Relaxed structures: amorphous Hf38Zr24Ta21Nb17 oxide

A learned potential made each cell by melting and quenching, and DFT then relaxed it at 0 K.

A cell of the glass, with its volume free (Hf12Nb5O70Ta7Zr8), relaxed in r2SCAN+rVV10:
102
Lattice="10.8545 0 0 0 10.8545 0 0 0 10.8545" pbc="T T T"
Zr 3.351 1.734 0.039
O 1.364 0.898 0.093
Ta 3.837 9.125 0.183
Ta 6.254 2.823 0.279
Zr 0.393 9.855 0.424
O 9.591 0.35 0.524
O 3.241 5.602 0.89
O 3.826 10.831 0.876
O 7.662 1.773 1.049
O 9.024 6.262 0.957
Nb 7.659 8.077 0.981
O 2.425 3.097 1.233
O 7.063 9.796 1.199
O 0.784 6.507 1.312
O 6.281 4.439 1.433
O 9.583 8.644 1.481
O 2.067 8.942 1.541
O 4.853 2.225 1.614
O 10.719 2.381 1.634
O 4.339 8.043 1.604
Zr 4.173 4.134 2.076
Hf 2.708 6.969 2.226
Hf 8.044 4.978 2.321
O 0.271 10.631 2.379
Hf 9.387 1.129 2.507
Ta 10.296 7.184 2.528
O 7.211 7.082 2.553
Hf 1.434 2.646 2.934
O 8.514 3.108 3.115
O 4.143 5.984 3.272
O 9.736 5.592 3.391
O 1.22 4.551 3.53
O 1.098 7.648 3.494
Hf 1.942 9.973 3.455
O 2.362 1.034 3.58
O 3.455 3.228 3.663
O 6.983 4.97 4.02
O 4.04 10.223 3.963
O 8.759 0.045 4.186
O 10.654 1.982 4.158
O 9.66 8.154 4.223
O 6.126 2.208 4.433
Zr 5.801 6.641 4.421
Zr 4.305 1.43 4.46
O 6.162 8.813 4.558
Hf 7.641 3.273 4.907
O 0.522 10.128 4.939
Nb 0.228 4.733 5.089
O 2.557 8.696 5.099
Zr 8.098 8.946 5.232
Hf 0.539 8.164 5.542
O 5.004 4.744 5.608
O 7.515 6.961 5.632
Ta 4.406 9.198 5.639
Hf 10.112 0.7 5.65
O 9.269 4.714 5.709
O 0.97 6.184 5.82
O 4.595 7.314 5.856
O 5.193 0.185 6.037
O 3.354 2.103 6.154
O 8.694 2.108 6.313
O 0.903 3.466 6.311
O 9.097 10.032 6.698
O 9.673 7.556 6.783
O 7.221 4.311 7.019
O 0.979 0.882 7.096
Ta 8.494 5.954 7.093
Nb 5.119 4.195 7.262
O 0.901 8.874 7.423
O 5.833 9.025 7.402
O 3.403 9.798 7.35
Ta 2.092 2.548 7.471
O 5.685 2.355 7.584
O 3.276 4.031 8.018
Zr 5.178 0.257 8.072
Hf 7.733 2.424 8.09
O 7.381 6.995 8.24
Ta 1.789 10.325 8.271
O 7.213 0.457 8.399
O 5.137 5.773 8.387
Hf 9.754 8.864 8.447
O 9.613 5.553 8.53
O 3.166 1.091 8.74
Nb 5.721 7.722 8.813
O 1.116 2.726 9.168
O 10.819 10.432 9.176
O 9.146 1.771 9.376
O 1.559 5.601 9.488
O 7.15 3.576 9.657
Hf 3.445 5.401 9.738
O 3.927 7.432 9.712
O 5.26 9.572 9.739
O 8.297 9.163 9.84
O 2.21 9.467 9.948
O 10.659 7.935 9.961
O 5.616 1.259 10.143
Hf 10.668 5.899 10.275
Zr 7.682 0.145 10.421
O 4.391 3.647 10.435
Nb 10.667 2.202 10.484
O 6.477 7.367 10.591
O 10.183 3.971 10.72

A cell of the glass, with its volume free (Hf12Nb6O68Ta6Zr7), relaxed in r2SCAN+rVV10:
99
Lattice="10.8398 0 0 0 10.8398 0 0 0 10.8398" pbc="T T T"
O 7.159 5.469 0.093
Hf 10.767 6.534 0.173
O 1.056 10.552 0.329
O 6.299 8.924 0.39
Hf 4.578 2.423 0.469
O 8.943 7.421 0.538
O 0.571 2.283 0.672
O 9.944 4.61 0.682
Zr 9.971 0.785 0.821
O 3.124 3.98 0.78
Ta 2.117 8.983 0.788
Ta 8.106 4.106 0.912
O 3.896 9.92 1.024
Nb 1.159 3.914 1.062
O 6.249 3.163 1.415
O 0.394 8.222 1.489
O 8.684 2.265 1.567
Nb 4.117 6.067 1.654
O 3.051 7.558 1.808
O 8.948 10.251 1.843
O 1.078 5.759 1.866
O 3.876 1.634 2.116
O 5.715 6.578 2.327
Zr 9.326 8.483 2.297
O 8.062 4.648 2.72
Zr 4.476 10.76 2.883
O 6.359 0.492 2.998
O 10.715 0.943 2.981
O 2.27 9.854 2.979
Hf 7.096 2.288 3.08
O 0.673 3.587 3.093
O 3.531 5.022 3.22
O 8.147 7.54 3.678
O 4.82 8.807 3.688
Hf 1.48 5.436 3.865
O 10.476 9.211 3.912
Nb 1.024 10.629 4.138
Zr 6.223 7.452 4.182
Ta 10.562 2.384 4.33
O 5.797 3.072 4.293
O 8.729 2.936 4.419
O 10.407 5.945 4.382
O 1.742 7.31 4.497
O 1.672 1.569 4.715
Zr 8.484 5.112 4.741
O 6.54 5.534 4.822
Hf 4.606 4.48 5.006
Hf 3.26 8.565 4.985
O 3.891 10.74 5.019
O 4.368 6.759 5.255
O 2.504 4.484 5.396
O 10.314 0.798 5.546
Hf 10.716 7.828 5.46
O 1.414 9.559 5.664
O 0.226 3.403 5.872
O 3.956 2.499 6.042
O 6.457 10.743 6.01
O 8.961 6.862 6.107
O 6.458 8.036 6.263
Ta 2.047 2.856 6.424
Nb 4.877 0.789 6.484
O 9.622 9.353 6.604
O 8.167 4.545 6.942
O 5.04 4.843 6.977
O 3.559 8.495 6.96
O 0.68 7.203 7.141
Hf 7.613 9.473 7.12
Hf 4.996 6.943 7.324
Ta 10.471 0.145 7.367
O 1.468 1.174 7.378
O 6.254 2.02 7.63
O 8.636 0.567 7.76
Nb 8.652 6.237 7.841
O 4.06 0.199 7.988
O 2.332 3.608 8.07
Zr 6.393 3.93 8.229
O 3.223 6.352 8.286
Hf 2.028 8.04 8.252
O 0.814 9.718 8.276
O 6.747 6.034 8.452
O 8.148 8.041 8.591
O 6.571 10.256 8.658
O 5.298 8.068 9.022
Ta 7.341 1.141 9.235
O 9.868 6.018 9.167
Nb 1.829 0.457 9.316
O 10.801 0.998 9.252
Hf 3.143 4.79 9.491
O 4.851 3.658 9.566
O 7.66 3.027 9.734
O 2.891 9.54 9.72
Hf 5 9.833 10.004
O 2.974 1.592 10.139
O 1.246 4.939 10.247
O 1.52 7.617 10.232
Zr 6.988 7.389 10.267
O 8.528 0.369 10.37
O 5.719 0.964 10.405
O 4.381 6.061 10.671

A cell of the glass, with its volume free (Hf12Nb5O70Ta7Zr8), relaxed in r2SCAN+rVV10:
102
Lattice="10.9627 0 0 0 10.9627 0 0 0 10.9627" pbc="T T T"
Hf 3.831 10.664 0.028
O 8.08 1.95 0.124
O 9.765 5.928 0.11
O 1.936 9.675 0.085
O 9.118 10.698 0.065
O 5.999 0.525 0.548
O 1.991 3.358 0.524
O 2.338 6.733 0.453
Zr 6.07 8.099 0.543
Ta 0.265 2.731 0.59
O 5.964 5.978 0.569
Zr 0.159 10.387 1.008
Ta 7.738 0.355 1.31
Ta 3.726 2.719 1.303
O 5.632 3.09 1.314
O 0.188 8.194 1.3
O 4.411 9.142 1.416
O 7.347 9.367 1.524
O 2.94 0.812 1.588
O 3.849 4.728 1.564
O 10.223 3.852 1.722
Ta 9.582 5.708 1.94
O 0.194 1.4 2.066
Hf 5.7 5.06 2.468
O 8.768 7.456 2.544
O 7.931 5.063 2.641
O 5.655 7.229 2.597
O 9.433 10.414 2.568
O 8.005 1.507 2.766
O 1.253 9.979 2.802
O 3.5 2.479 3.184
O 0.088 6.022 3.159
Hf 0.828 7.994 3.182
Nb 4.337 8.525 3.275
Nb 8.373 9.036 3.42
O 2.76 7.595 3.455
Zr 2.404 0.594 3.622
Zr 9.789 1.533 3.718
O 6.632 9.801 3.808
O 6.364 3.643 3.86
O 3.849 10.245 3.903
O 4.335 5.164 4.167
O 10.334 8.699 4.389
O 9.645 3.431 4.479
O 1.511 3.662 4.629
Ta 7.786 4.466 4.716
O 0.58 0.854 4.754
Hf 3.436 3.463 4.945
O 5.053 8.069 5.024
O 9.159 0.322 5.223
O 9.257 5.853 5.182
Hf 0.088 4.796 5.301
O 6.726 5.889 5.31
O 8.051 8.529 5.349
O 3.194 1.384 5.45
Zr 6.252 9.558 5.818
Hf 4.799 6.204 5.866
O 0.755 6.783 5.884
Zr 9.753 7.608 6.048
O 6.695 0.595 6.14
O 5.023 3.165 6.301
O 7.792 3.424 6.308
Ta 10.656 0.06 6.377
O 3.076 4.906 6.503
O 4.518 10.203 6.848
O 1.58 10.613 6.833
Nb 6.58 2.165 7.007
O 3.527 7.397 6.976
O 10.16 9.33 7.227
Nb 3.084 0.627 7.285
O 0.014 4.764 7.329
O 6.186 8.202 7.466
O 5.466 5.382 7.626
Hf 1.924 6.367 7.63
O 10.302 1.282 7.686
O 2.623 2.323 7.903
O 8.805 7.276 7.916
Hf 4.048 3.777 8.105
O 5.188 1.922 8.398
Hf 4.301 8.807 8.379
Hf 6.788 6.546 8.607
O 8.294 10.561 8.623
O 7.607 2.193 8.674
O 8.006 5.029 8.969
O 2.817 5.161 9.048
O 2.438 8.054 8.993
Ta 9.008 8.922 9.035
O 3.298 10.629 8.989
Hf 9.931 5.121 9.105
O 0.41 6.657 9.104
Hf 9.271 1.257 9.491
O 5.019 7.118 9.626
O 10.265 3.305 9.937
O 4.997 4.044 9.904
O 7.641 7.995 10.043
O 10.601 9.079 9.969
O 5.248 9.474 10.074
Zr 6.124 2.321 10.318
O 0.195 1.043 10.545
Nb 1.248 7.871 10.474
O 4.068 1.741 10.628
Zr 3.983 5.673 10.693

A cell of the glass, with its volume free (Hf12Nb5O68Ta7Zr7), relaxed in r2SCAN+rVV10:
99
Lattice="10.6649 0 0 0 10.6649 0 0 0 10.6649" pbc="T T T"
Ta 3.623 0.591 0.136
O 10.335 8.934 0.075
O 4.549 7.155 0.433
O 7.78 3.18 0.504
O 6.59 5.382 0.5
O 6.803 8.986 0.505
O 10.592 3.147 0.613
O 8.86 0.629 0.698
O 8.621 7.261 0.896
Ta 8.533 9.494 0.921
O 4.948 1.39 1.348
O 2.552 1.851 1.335
O 2.091 7.748 1.315
Nb 1.287 9.512 1.324
Nb 6.136 3.142 1.449
Zr 6.38 7.114 1.378
Hf 1.683 3.584 1.744
O 3.141 10.13 1.714
O 2.672 5.437 1.76
Hf 9.121 2.309 1.928
O 0.538 0.126 2.385
O 7.064 1.79 2.46
O 0.37 5.04 2.483
O 0.262 8.339 2.731
O 8.354 9.452 2.747
Nb 1.367 6.646 2.837
O 5.791 4.3 2.86
O 5.118 7.297 2.993
Zr 3.7 1.309 3.063
O 0.263 2.65 3.137
O 8.47 3.946 3.2
O 5.612 9.903 3.45
O 2.989 3.228 3.498
O 7.522 6.935 3.503
O 9.016 1.066 3.615
Hf 7.106 0.441 4.046
O 2.668 6.419 4.101
Zr 9.272 8.059 4.138
Hf 10.161 4.387 4.234
O 2.455 0.32 4.308
O 10.596 6.478 4.274
Zr 0.17 0.737 4.371
O 5.238 1.678 4.384
Ta 5.878 8.217 4.418
Hf 6.95 4.94 4.464
Hf 3.11 4.708 5.02
O 7.487 9.187 5.113
O 9.986 9.788 5.191
O 1.194 4.298 5.424
O 5.069 4.438 5.452
O 8.745 5.173 5.461
O 10.122 2.367 5.604
O 6.12 6.653 5.624
O 1.895 8.564 5.644
O 4.588 8.946 5.741
O 7.236 3.338 5.871
Ta 2.964 10.018 5.935
O 7.305 0.981 6.042
O 9.093 7.535 6.137
Zr 5.414 2.377 6.27
O 1.456 0.789 6.503
O 3.252 3.009 6.681
O 3.139 6.108 6.657
O 4.595 0.504 6.924
Hf 1.124 2.849 6.852
Ta 8.568 2.189 6.968
Hf 8.851 9.297 7.062
Hf 5.104 5.935 7.258
Hf 8.97 5.906 7.328
Hf 1.698 7.52 7.472
O 9.492 0.566 7.622
O 9.805 3.826 7.575
O 0.15 9.021 7.811
O 2.695 9.609 7.827
O 5.293 3.752 7.943
O 7.014 9.749 7.929
O 7.041 5.613 7.96
O 0.171 6.341 8.027
Nb 5.222 9.598 8.02
O 5.038 7.771 8.064
O 1.798 4.273 8.166
Hf 0.914 0.096 8.409
O 7.619 2.556 8.506
O 0.648 2.089 8.729
O 8.717 7.78 8.65
Ta 3.513 3.596 8.853
O 4.125 5.467 9.172
O 3.349 1.748 9.282
O 2.34 7.467 9.323
Zr 0.198 4.111 9.531
Zr 6.893 4.249 9.488
O 8.997 5.241 9.574
O 4.778 10.164 9.763
Ta 9.755 7.02 10.082
O 1.777 10.477 10.284
O 5.171 3.36 10.429
O 2.399 4.082 10.454
O 0.603 5.968 10.595
Nb 3.023 6.309 10.644

A cell of the glass, with its volume free (Hf12Nb6O70Ta6Zr8), relaxed in r2SCAN+rVV10:
102
Lattice="10.9971 0 0 0 10.9971 0 0 0 10.9971" pbc="T T T"
O 9.874 3.25 0.046
O 2.193 1.689 0.111
O 2.503 7.723 0.224
Ta 7.522 0.32 0.338
Nb 1.581 6.017 0.322
Nb 10.933 10.08 0.408
Nb 3.86 0.036 0.527
O 1.612 4.12 0.454
O 10.678 6.451 0.489
Hf 7.148 6.406 0.769
O 6.433 8.317 0.873
Hf 0.46 2.481 0.98
O 6.817 4.364 1.022
O 5.525 0.682 1.086
O 0.002 0.629 1.431
O 7.985 1.842 1.438
O 5.227 6.184 1.62
O 10.854 8.772 1.623
O 4.057 3.213 1.761
O 4.214 9.335 1.75
O 8.584 6.928 2.039
O 7.486 10.416 2.075
O 2.919 0.477 2.192
O 1.454 6.347 2.2
Ta 10.422 6.798 2.493
Ta 5.262 4.532 2.569
Hf 6.148 9.036 2.759
O 0.886 2.865 2.875
Hf 6.903 1.171 3.152
O 6.478 3.176 3.329
O 10.324 5.105 3.255
Hf 2.773 2.273 3.421
O 3.593 5.152 3.441
Hf 3.334 9.931 3.573
O 5.373 10.756 3.682
O 4.771 7.862 3.796
O 2.132 8.365 3.797
O 10.143 7.966 4.017
O 8.598 0.803 4.102
O 5.971 5.343 4.31
Ta 2.925 6.737 4.3
O 7.273 8.362 4.315
O 2.733 0.654 4.564
O 4.375 2.601 4.594
Zr 0.05 3.882 4.823
O 1.98 3.211 5.121
O 1.461 5.947 5.195
O 6.519 1.403 5.281
Hf 6.037 7.099 5.414
Zr 5.998 3.55 5.483
Nb 9.088 8.332 5.5
O 3.89 9.806 5.548
O 10.172 2.204 5.699
Hf 4.43 0.806 5.834
Ta 8.509 1.318 5.908
O 9.95 5.167 5.86
O 3.977 7.025 5.927
O 7.925 3.289 6.067
O 8.01 6.878 6.164
O 8.561 10.058 6.253
O 10.397 7.925 6.704
Nb 2.449 3.365 7.05
O 6.212 5.289 6.951
O 2.756 1.384 7.125
O 5.062 2.544 7.051
Hf 8.384 5.029 7.119
Zr 0.631 6.305 7.123
O 5.958 8.386 7.075
O 0.794 4.152 7.159
Hf 3.904 8.803 7.218
O 3.45 4.879 7.322
O 1.962 7.863 7.343
O 5.258 10.846 7.499
O 7.7 0.903 7.67
Hf 7.24 9.768 7.983
O 9.829 5.889 8.226
O 2.616 10.11 8.238
Zr 5.869 1.578 8.678
Zr 4.899 5.536 8.671
O 7.998 3.908 8.798
O 3.943 7.51 8.925
O 8.296 8.361 8.936
Nb 2.064 0.867 9.038
O 2.322 2.944 8.972
O 0.326 0.928 9.056
O 0.994 6.514 9.356
Zr 1.899 8.508 9.362
O 5.159 3.671 9.474
Hf 9.727 7.15 9.683
O 6.643 10.645 9.708
O 10.924 8.83 9.784
O 4.179 1.232 9.875
O 6.015 6.543 10.027
O 7.195 1.982 10.193
O 4.238 9.619 10.298
O 3.469 5.425 10.442
O 8.513 5.665 10.537
Zr 3.484 3.34 10.651
Ta 8.11 3.641 10.667
O 1.814 10.317 10.661
O 9.148 10.547 10.826
Zr 4.571 7.771 10.986

A cell of the glass, with its volume free (Hf12Nb5O68Ta7Zr7), relaxed in r2SCAN+rVV10:
99
Lattice="10.7521 0 0 0 10.7521 0 0 0 10.7521" pbc="T T T"
O 0.554 4.067 0.174
O 10.636 9.779 0.171
O 9.115 1.634 0.316
O 5.927 2.228 0.293
Nb 9.425 3.448 0.258
O 3.949 10.568 0.444
O 1.394 1.419 0.69
Zr 1.903 10.161 0.761
O 7.837 4.269 0.852
O 5.139 4.88 0.992
O 6.455 10.476 0.974
O 2.951 3.27 1.2
Ta 9.389 8.575 1.294
Ta 6.366 3.432 1.656
O 0.253 7.28 1.705
Ta 5.036 9.155 1.681
O 2.562 6.313 1.766
O 5.532 7.215 1.922
O 8.372 7.134 1.957
O 3.181 8.888 2.093
O 9.95 3.539 2.186
Hf 1.136 2.709 2.292
Ta 3.477 4.721 2.402
O 8.794 9.907 2.489
O 4.975 0.271 2.758
O 7.532 2.236 2.824
O 0.98 9.579 2.827
Ta 1.674 7.761 2.986
Zr 7.054 0.173 3.058
O 4.961 3.209 3.051
O 6.909 4.936 3.196
O 1.935 4.239 3.334
O 6.27 8.998 3.285
O 2.422 1.524 3.398
Hf 7.094 7.097 3.441
O 10.627 1.732 3.717
O 4.302 5.498 3.915
Hf 9.084 3.154 4.083
Hf 4.246 1.231 4.313
Zr 1.112 0.242 4.416
O 3.064 7.709 4.399
O 10.029 4.839 4.53
O 0.556 7.333 4.47
Ta 5.743 4.509 4.739
O 8.426 7.886 4.731
O 6.23 0.72 4.935
O 3.17 10.307 4.855
O 4.513 3.059 5.331
O 6.311 6.336 5.287
O 7.405 3.66 5.423
O 10.39 10.275 5.591
Nb 0.091 5.952 5.791
Ta 3.578 8.679 5.902
O 9.531 2.483 6.007
O 1.523 1.085 6.275
O 1.721 5.402 6.321
Zr 9.032 8.875 6.273
O 5.416 9.085 6.281
O 4.243 1.147 6.581
O 8.061 10.565 6.673
O 4.975 4.785 6.799
O 3.957 7.098 6.929
Hf 6.17 0.124 7.017
Hf 10.394 1.052 7.133
O 9.671 5.064 7.104
O 10.326 7.487 7.174
O 2.235 9.246 7.164
Nb 4.621 2.951 7.282
Hf 6.024 6.71 7.259
Hf 8.287 3.448 7.42
O 7.71 7.789 7.633
O 6.385 2.361 7.684
O 7.243 5.218 7.807
Zr 2.687 0.537 7.943
O 2.923 3.544 7.919
Hf 3.041 5.601 7.986
O 10.11 10.03 8.271
O 9.035 1.8 8.442
O 4.667 10.445 8.524
O 1.089 1.815 8.643
Hf 8.896 6.339 8.58
O 1.63 6.766 8.672
Zr 0.854 8.634 8.896
O 4.875 6.166 9.045
O 6.978 0.16 9.127
O 3.922 1.879 9.306
O 9.078 4.31 9.345
O 1.956 10.275 9.459
Zr 8.922 0.044 9.808
Hf 2.207 2.95 10.013
O 2.67 4.96 9.953
O 10.241 7.078 9.955
O 7.381 6.507 10.117
Nb 5.368 0.537 10.162
O 5.218 8.415 10.603
O 8.305 9.008 10.602
Hf 1.264 6.282 10.748
Nb 5.711 6.579 10.725
O 1.909 8.178 10.66
